Relaxed structures from a DFT study of interstitial H in amorphous In-Ga-Zn oxide (In:Ga:Zn = 1:1:4)

They can include metastable forms and reference structures, such as a clean host or a free molecule. Learned potentials proposed many of the starting structures, and made any amorphous part.

A periodic cell (Ga12HIn12O84Zn48, charge -1), relaxed in r2SCAN:
157
Lattice="12.4919 0 0 0 12.4919 0 0 0 12.4919" pbc="T T T"
Ga 2.544 1.984 0.039
O 2.045 0.201 0.144
O 3.005 4.603 0.129
Zn 0.576 7.054 0.095
O 3.651 10.097 0.182
O 9.61 5.979 0.311
Zn 5.447 10.785 0.328
O 5.62 0.235 0.387
O 6.42 4.538 0.448
In 7.421 6.336 0.386
Zn 3.855 6.388 0.386
O 5.413 7.459 0.367
O 11.314 0.752 0.649
O 8.523 2.182 0.813
O 9.579 9.082 0.949
O 8.424 11.832 1.04
Zn 11.522 9.784 1.404
Zn 2.776 11.255 1.391
Zn 0.471 0.256 1.452
Ga 7.339 3.361 1.551
O 3.292 2.36 1.725
O 0.841 10.828 1.823
In 9.706 0.798 1.944
Ga 3.117 4.185 1.918
Zn 4.978 1.135 1.982
Zn 10.148 5.287 2.037
O 0.278 6.676 2.004
Zn 5.512 8.331 2.11
O 7.309 7.373 2.189
O 5.773 10.248 2.206
O 3.825 5.91 2.363
Ga 8.872 8.32 2.49
O 6.021 2.623 2.626
O 8.325 4.498 2.621
Zn 7.5 11.128 2.559
O 3.61 12.389 2.782
O 0.719 1.442 3.046
O 10.748 11.782 3
O 9.791 6.897 3.112
O 1.784 4.368 3.181
In 1.95 6.614 3.18
O 11.611 9.165 3.284
Zn 0.149 3.282 3.426
Ga 0.828 9.895 3.444
O 11.02 4.266 3.452
Zn 11.605 7.221 3.531
O 2.176 8.693 3.471
O 8.429 9.735 3.592
Zn 2.644 1.402 3.663
Zn 7.69 5.966 3.729
Zn 4.941 11.31 3.69
O 6.604 12.404 3.739
O 9.1 1.661 3.767
Zn 12.133 0.137 4.035
O 5.045 8.23 4.047
Zn 9.269 3.527 4.099
Zn 4.758 6.316 4.189
Zn 10.214 10.356 4.155
Ga 5.728 3.269 4.35
O 6.064 5.043 4.528
O 3.947 2.853 4.723
Zn 6.785 8.961 4.692
Ga 7.718 0.901 4.783
O 0.687 11.063 4.819
O 2.933 6.252 5.008
O 7.683 7.359 5.018
Zn 3.436 8.912 4.957
Zn 2.44 4.207 5.138
O 3.944 10.821 5.326
O 0.407 3.671 5.445
O 6.989 2.47 5.459
O 11.75 6.941 5.474
O 2.213 1.064 5.628
O 9.132 4.818 5.661
O 11.674 0.631 5.82
In 11.232 4.894 5.874
Zn 2.218 11.631 5.907
O 8.715 0.034 6.099
O 10.424 9.957 6.073
O 6.789 10.264 6.051
Zn 0.575 1.933 6.297
Zn 3.82 1.757 6.455
Ga 10.99 8.217 6.599
O 2.559 8.446 6.604
Ga 5.273 11.06 6.646
Zn 11.888 11.211 6.629
O 5.298 0.405 6.733
In 7.989 6.422 6.728
Zn 8.535 10.682 6.749
Ga 10.141 0.943 6.832
Zn 8.113 3.354 6.899
Ga 2.731 6.593 6.909
O 2.649 4.665 7.033
O 10.045 2.749 7.053
O 9.619 7.455 7.529
O 1.147 11.219 7.541
O 6.986 4.836 7.673
Zn 4.987 4.654 7.79
O 4.389 6.532 7.81
O 4.706 2.735 8.017
O 11.839 5.011 8.011
Zn 1.174 4.127 8.134
O 12.039 8.579 8.093
O 4.746 10.102 8.113
Ga 6.018 1.354 8.157
O 0.312 2.306 8.221
In 1.556 9.233 8.233
O 10.884 12.347 8.165
O 7.699 1.969 8.303
Zn 5.253 8.255 8.317
O 7.09 7.549 8.429
O 2.559 1.094 8.622
Zn 11.1 3.218 8.612
Zn 0.609 0.352 8.655
O 1.72 6.99 8.67
O 8.388 10.407 8.677
H 3.122 0.386 8.976
In 12.127 6.733 9.236
In 8.897 8.453 9.331
Zn 3.231 2.752 9.427
O 5.665 0.012 9.461
Zn 4.122 11.11 9.595
Zn 9.859 11.639 9.579
In 7.08 5.747 9.652
O 2.274 4.401 9.769
In 3.352 6.286 9.895
Zn 7.203 11.397 9.911
O 5.143 5.085 10.122
In 8.447 2.404 10.227
O 8.635 4.526 10.227
O 4.371 8.203 10.152
O 10.312 7.193 10.251
O 1.408 9.727 10.28
O 10.573 2.718 10.393
O 0.172 12.196 10.486
O 8.568 0.228 10.664
O 10.111 10.092 10.756
Zn 12.069 10.061 10.859
Zn 2.124 11.671 10.886
O 7.585 7.345 11.033
Zn 5.161 0.892 11.115
Zn 10.236 5.202 11.068
O 3.842 2.289 11.246
O 6.6 2.268 11.172
O 12.274 5.681 11.187
Zn 5.952 8.47 11.249
In 11.891 1.462 11.333
Zn 2.896 8.956 11.359
Zn 5.31 3.732 11.535
Zn 1.318 4.507 11.486
O 6.847 10.219 11.482
O 2.377 7.107 11.772
O 0.927 2.696 12.022
Zn 10.328 7.78 12.132
Zn 8.783 10.45 12.212
Zn 7.52 0.737 12.399
O 12.074 8.726 12.356

A periodic cell (Ga12HIn12O84Zn48, charge -1), relaxed in HSE06:
157
Lattice="12.4919 0 0 0 12.4919 0 0 0 12.4919" pbc="T T T"
Ga 2.539 2.005 0.033
O 2.954 4.619 0.144
Zn 0.587 7.06 0.091
O 2.039 0.225 0.15
O 3.644 10.108 0.173
O 9.589 5.998 0.3
Zn 5.443 10.792 0.332
O 5.628 0.241 0.382
O 6.44 4.533 0.444
In 7.407 6.336 0.388
Zn 3.842 6.391 0.39
O 5.41 7.453 0.378
O 11.314 0.787 0.672
O 8.521 2.173 0.832
O 9.58 9.084 0.947
O 8.433 11.831 1.052
Zn 11.537 9.755 1.401
Zn 2.769 11.268 1.382
Zn 0.468 0.267 1.464
Ga 7.343 3.357 1.557
O 3.282 2.381 1.716
O 0.839 10.834 1.829
Ga 3.088 4.198 1.919
In 9.704 0.795 1.952
Zn 4.958 1.155 1.955
Zn 10.125 5.288 2.021
O 0.312 6.7 2.012
Zn 5.517 8.339 2.117
O 7.313 7.37 2.182
O 5.772 10.253 2.208
O 3.811 5.913 2.362
Ga 8.874 8.315 2.476
O 6.021 2.619 2.621
O 8.321 4.494 2.623
Zn 7.5 11.123 2.568
O 3.614 12.403 2.776
O 10.745 11.803 3.021
O 0.719 1.448 3.06
O 9.796 6.901 3.095
O 1.78 4.384 3.195
In 1.966 6.633 3.186
O 11.62 9.168 3.281
Zn 0.148 3.296 3.422
O 11.02 4.267 3.413
Ga 0.828 9.905 3.447
Zn 11.604 7.222 3.519
O 2.17 8.702 3.489
O 8.436 9.718 3.583
Zn 2.639 1.401 3.668
Zn 7.673 5.963 3.717
Zn 4.946 11.335 3.688
O 9.104 1.665 3.766
O 6.623 12.396 3.758
Zn 12.134 0.144 4.052
Zn 9.296 3.534 4.089
O 5.052 8.227 4.055
Zn 10.216 10.351 4.143
Zn 4.752 6.316 4.192
Ga 5.73 3.264 4.339
O 6.053 5.035 4.505
O 3.95 2.861 4.721
Zn 6.802 8.942 4.7
Ga 7.731 0.907 4.783
O 0.691 11.067 4.819
O 2.932 6.268 5.01
O 7.678 7.331 5.03
Zn 3.439 8.914 4.966
Zn 2.433 4.221 5.135
O 3.948 10.825 5.327
O 0.379 3.679 5.442
O 6.984 2.467 5.451
O 11.746 6.942 5.468
O 2.219 1.071 5.64
O 9.166 4.808 5.676
O 11.679 0.631 5.837
In 11.245 4.914 5.89
Zn 2.216 11.637 5.914
O 6.796 10.267 6.037
O 8.72 0.039 6.102
O 10.434 9.952 6.066
Zn 0.574 1.944 6.295
Zn 3.841 1.765 6.437
Ga 10.993 8.219 6.59
O 2.575 8.443 6.628
Ga 5.281 11.053 6.636
Zn 11.891 11.212 6.629
O 5.287 0.395 6.749
In 8.015 6.404 6.727
Zn 8.534 10.688 6.749
Ga 10.147 0.931 6.841
Zn 8.108 3.334 6.902
Ga 2.731 6.591 6.916
O 2.612 4.679 7.021
O 10.024 2.722 7.078
O 9.617 7.466 7.511
O 1.147 11.206 7.546
O 7.006 4.838 7.672
Zn 5.017 4.65 7.822
O 4.385 6.514 7.817
O 4.699 2.732 8.022
O 11.826 5.016 8.021
Zn 1.164 4.136 8.142
O 12.045 8.555 8.082
O 4.789 10.09 8.105
Ga 5.999 1.343 8.168
O 0.316 2.31 8.216
In 1.544 9.224 8.23
O 10.88 12.327 8.166
O 7.672 1.965 8.312
Zn 5.264 8.235 8.32
O 7.109 7.526 8.431
Zn 11.102 3.203 8.61
Zn 0.6 0.347 8.667
O 2.538 1.093 8.669
O 1.716 6.986 8.675
O 8.385 10.391 8.677
H 3.109 0.394 9.006
In 12.13 6.732 9.234
In 8.896 8.447 9.304
Zn 3.228 2.752 9.44
O 5.662 0.011 9.471
Zn 4.128 11.094 9.573
Zn 9.849 11.628 9.582
In 7.101 5.739 9.65
O 2.283 4.412 9.764
In 3.353 6.288 9.886
Zn 7.195 11.383 9.916
O 5.161 5.09 10.11
O 4.38 8.186 10.148
In 8.449 2.386 10.209
O 8.646 4.507 10.204
O 10.306 7.203 10.226
O 1.406 9.719 10.264
O 10.56 2.653 10.374
O 0.157 12.199 10.502
O 8.556 0.212 10.662
O 10.109 10.083 10.758
Zn 12.071 10.064 10.857
Zn 2.119 11.679 10.893
O 7.578 7.319 11.035
Zn 5.163 0.904 11.12
Zn 10.21 5.239 11.062
O 6.622 2.263 11.166
O 12.263 5.696 11.175
O 3.853 2.309 11.26
Zn 5.954 8.452 11.257
Zn 2.9 8.958 11.346
In 11.884 1.456 11.351
Zn 5.351 3.73 11.514
Zn 1.303 4.51 11.469
O 6.84 10.207 11.487
O 2.386 7.109 11.758
O 0.922 2.693 11.993
Zn 10.313 7.802 12.107
Zn 8.775 10.452 12.213
O 12.072 8.719 12.345
Zn 7.532 0.735 12.405

A periodic cell (Ga12HIn12O84Zn48, charge -1), relaxed in r2SCAN:
157
Lattice="12.4919 0 0 0 12.4919 0 0 0 12.4919" pbc="T T T"
In 7.307 6.344 0.129
Ga 2.443 2.034 0.215
O 2.873 4.625 0.189
O 9.56 6.099 0.228
Zn 9.842 11.048 0.185
O 5.296 7.571 0.329
Zn 5.283 10.929 0.287
O 1.845 0.298 0.358
Zn 3.821 6.381 0.396
O 5.648 0.35 0.457
O 11.07 0.347 0.65
O 6.176 4.562 0.644
O 8.506 2.231 0.906
O 9.919 9.212 1.091
O 8.437 11.893 1.175
Zn 2.691 11.307 1.444
Zn 11.932 9.093 1.486
Zn 0.244 0.068 1.615
Ga 7.255 3.4 1.591
O 3.241 2.435 1.874
Zn 10.056 5.32 1.908
O 0.842 10.693 1.888
Zn 4.916 1.214 2.009
Ga 3.045 4.263 1.979
O 0.24 6.987 1.981
O 7.346 7.412 1.992
Zn 5.575 8.358 2.096
O 5.641 10.305 2.115
In 9.612 0.904 2.152
O 3.765 5.979 2.374
Ga 8.913 8.34 2.36
O 8.28 4.542 2.61
Zn 7.421 11.089 2.562
O 6.083 2.533 2.75
O 3.57 12.425 2.797
O 0.635 1.447 3.057
O 9.741 6.897 3.08
O 1.667 4.477 3.194
In 1.898 6.707 3.185
O 10.682 11.925 3.21
O 10.965 4.283 3.288
Zn 0.075 3.309 3.427
O 2.234 8.755 3.497
O 11.659 9.1 3.48
O 8.402 9.689 3.546
Zn 7.653 6.06 3.623
Ga 0.836 9.903 3.587
Zn 2.567 1.427 3.672
Zn 11.509 7.115 3.667
Zn 4.908 11.338 3.663
O 9.01 1.783 3.938
O 6.627 12.288 3.901
O 5.124 8.246 4.035
Zn 9.255 3.667 4.094
Zn 10.199 10.328 4.125
Zn 12.118 0.204 4.184
Zn 4.747 6.333 4.177
Ga 5.719 3.302 4.396
O 6.067 5.069 4.492
O 3.908 2.922 4.71
Zn 6.879 8.949 4.72
Ga 7.652 0.93 4.898
O 0.703 11.132 4.884
O 2.922 6.269 4.989
Zn 3.511 8.886 4.962
Zn 2.371 4.247 5.127
O 7.665 7.294 5.053
O 3.97 10.804 5.302
O 0.34 3.635 5.458
O 6.814 2.428 5.63
O 11.688 6.827 5.575
O 2.256 1.071 5.674
O 9.091 4.755 5.771
Zn 2.267 11.633 5.926
O 11.697 0.666 5.956
In 11.172 4.787 6.091
O 10.425 9.97 6.088
O 8.693 0.073 6.192
O 6.851 10.138 6.198
Zn 3.914 1.807 6.353
Zn 0.621 1.936 6.373
Ga 10.945 8.21 6.6
O 2.55 8.428 6.565
Ga 5.315 10.983 6.597
Zn 11.876 11.227 6.724
In 7.852 6.373 6.794
Zn 8.595 10.718 6.833
O 5.202 0.317 6.854
Ga 10.136 0.957 6.926
Ga 2.758 6.583 6.893
Zn 8.116 3.358 6.989
O 2.665 4.658 7.017
O 10.128 2.763 7.202
O 9.51 7.489 7.463
O 1.198 11.23 7.556
O 6.899 4.792 7.773
O 4.392 6.528 7.789
Zn 4.893 4.579 7.936
O 4.527 2.602 8.094
O 11.906 4.91 8.116
O 12.053 8.565 8.06
O 4.595 10.137 8.082
Ga 5.989 1.373 8.185
Zn 1.257 4.116 8.174
In 1.587 9.209 8.195
O 10.861 12.311 8.22
O 7.679 1.948 8.32
O 0.587 2.186 8.332
Zn 5.192 8.261 8.36
O 7.022 7.491 8.622
O 1.715 6.942 8.662
Zn 0.763 0.247 8.793
Zn 11.265 3.091 8.76
O 8.442 10.457 8.775
Zn 3.998 11.66 8.993
In 12.13 6.727 9.223
In 8.833 8.452 9.253
O 5.66 0.106 9.55
O 2.723 0.412 9.563
Zn 3.116 2.426 9.579
Zn 9.878 11.677 9.693
O 2.276 4.225 9.82
In 7.055 5.611 9.831
In 3.301 6.197 9.906
O 8.853 4.462 9.97
O 5.008 4.929 10.05
Zn 7.188 11.415 10.003
O 4.292 8.112 10.12
In 8.487 2.393 10.226
O 10.311 7.241 10.156
O 1.617 9.883 10.166
O 10.616 2.48 10.428
O 0.17 12.166 10.586
O 8.524 0.254 10.743
Zn 12.279 10.133 10.87
Zn 10.19 5.324 11.036
O 10.368 10.336 10.981
O 12.253 5.62 11.131
Zn 2.106 11.771 11.129
Zn 5.247 1.041 11.184
O 6.646 2.425 11.213
Zn 5.814 8.531 11.2
Zn 2.897 8.931 11.321
O 8.101 8.388 11.352
O 6.394 10.329 11.353
In 11.878 1.344 11.519
O 3.791 2.286 11.455
Zn 1.247 4.408 11.467
Zn 5.219 3.779 11.625
H 7.864 9.304 11.618
O 2.375 7.107 11.751
Zn 10.192 8.068 11.958
O 12.193 8.61 12.139
O 0.79 2.706 12.226
O 3.385 10.559 12.273
Zn 7.563 0.751 12.463
Zn 0.546 6.903 12.472

A periodic cell (Ga12HIn12O84Zn48, charge -1), relaxed in HSE06:
157
Lattice="12.4919 0 0 0 12.4919 0 0 0 12.4919" pbc="T T T"
In 7.293 6.325 0.125
Ga 2.442 2.051 0.208
O 2.828 4.638 0.206
O 9.533 6.126 0.214
Zn 9.851 11.053 0.221
O 5.28 7.579 0.346
Zn 5.29 10.926 0.282
O 1.854 0.315 0.362
O 5.654 0.348 0.449
Zn 3.806 6.388 0.404
O 11.079 0.374 0.667
O 6.18 4.55 0.654
O 8.499 2.226 0.926
O 9.928 9.212 1.105
O 8.445 11.902 1.197
Zn 2.687 11.315 1.438
Zn 11.937 9.086 1.489
Zn 0.255 0.083 1.62
Ga 7.25 3.392 1.609
O 3.233 2.449 1.865
Zn 10.03 5.305 1.868
O 0.845 10.7 1.897
Zn 4.905 1.223 1.988
Ga 3.022 4.269 1.982
O 0.268 6.994 1.994
O 7.349 7.4 1.98
Zn 5.588 8.365 2.103
O 5.647 10.309 2.114
In 9.615 0.914 2.16
Ga 8.917 8.317 2.347
O 3.75 5.974 2.376
O 8.264 4.538 2.617
Zn 7.427 11.083 2.576
O 6.074 2.524 2.756
O 3.577 12.433 2.793
O 0.64 1.433 3.075
O 10.943 4.182 3.136
O 9.75 6.879 3.062
O 1.664 4.487 3.21
In 1.914 6.719 3.189
O 10.675 11.934 3.215
Zn 0.075 3.31 3.411
O 2.227 8.758 3.513
O 11.667 9.099 3.482
O 8.408 9.663 3.535
Zn 7.637 6.052 3.617
Ga 0.835 9.907 3.588
Zn 2.566 1.423 3.675
Zn 11.503 7.124 3.661
Zn 4.911 11.347 3.658
O 9 1.778 3.936
O 6.634 12.274 3.921
O 5.131 8.243 4.044
Zn 9.291 3.664 4.068
Zn 10.199 10.321 4.114
Zn 12.11 0.196 4.198
Zn 4.742 6.332 4.181
Ga 5.712 3.294 4.396
O 6.052 5.057 4.483
O 3.902 2.925 4.716
Zn 6.899 8.929 4.732
Ga 7.653 0.931 4.897
O 0.701 11.126 4.885
O 2.923 6.29 4.988
Zn 3.509 8.883 4.971
Zn 2.354 4.26 5.118
O 7.66 7.265 5.063
O 3.969 10.804 5.299
O 0.275 3.638 5.442
O 6.799 2.417 5.631
O 11.67 6.818 5.572
O 2.247 1.08 5.685
O 9.123 4.738 5.766
Zn 2.258 11.64 5.923
O 11.688 0.659 5.968
In 11.171 4.8 6.144
O 10.427 9.96 6.084
O 8.684 0.081 6.199
O 6.855 10.145 6.188
Zn 3.911 1.811 6.353
Zn 0.599 1.949 6.361
Ga 10.945 8.207 6.596
O 2.568 8.42 6.593
Ga 5.316 10.975 6.586
Zn 11.87 11.228 6.74
In 7.879 6.357 6.794
Zn 8.595 10.727 6.84
O 5.17 0.303 6.884
Ga 10.131 0.946 6.935
Ga 2.746 6.574 6.899
Zn 8.119 3.345 6.987
O 2.575 4.679 6.991
O 10.115 2.743 7.223
O 9.513 7.486 7.456
O 1.199 11.221 7.559
O 6.941 4.799 7.787
O 4.376 6.496 7.797
Zn 4.955 4.583 7.975
O 12.064 8.544 8.045
O 4.535 2.617 8.09
O 11.886 4.914 8.149
O 4.613 10.131 8.072
Ga 5.981 1.373 8.185
Zn 1.237 4.117 8.199
In 1.576 9.203 8.192
O 10.836 12.286 8.216
O 7.663 1.949 8.326
O 0.583 2.186 8.323
Zn 5.188 8.242 8.357
O 7.028 7.477 8.6
O 1.71 6.945 8.681
Zn 0.801 0.25 8.8
Zn 11.258 3.067 8.768
O 8.443 10.442 8.78
Zn 4.025 11.67 8.971
In 12.137 6.732 9.234
In 8.819 8.439 9.231
O 5.665 0.117 9.554
O 2.745 0.414 9.564
Zn 3.136 2.438 9.586
Zn 9.864 11.671 9.705
O 2.285 4.235 9.821
In 7.078 5.628 9.856
In 3.306 6.199 9.9
O 8.858 4.45 9.978
Zn 7.181 11.409 10.006
O 5.019 4.941 10.053
O 10.319 7.262 10.136
O 4.312 8.095 10.119
O 1.626 9.884 10.149
In 8.483 2.39 10.217
O 10.603 2.425 10.421
O 0.192 12.185 10.592
O 8.505 0.255 10.74
Zn 12.3 10.15 10.882
Zn 10.172 5.364 11.031
O 10.396 10.374 11.013
O 12.252 5.638 11.132
Zn 2.123 11.787 11.134
Zn 5.257 1.055 11.188
O 6.66 2.426 11.21
Zn 5.838 8.494 11.211
O 8.13 8.443 11.314
Zn 2.915 8.937 11.297
O 6.382 10.312 11.342
In 11.875 1.338 11.526
O 3.799 2.3 11.461
Zn 1.236 4.411 11.458
H 7.853 9.354 11.548
Zn 5.253 3.782 11.616
O 2.385 7.111 11.736
Zn 10.181 8.119 11.931
O 12.196 8.618 12.14
O 0.791 2.695 12.194
O 3.386 10.567 12.269
Zn 7.576 0.751 12.472
Zn 0.559 6.921 12.468
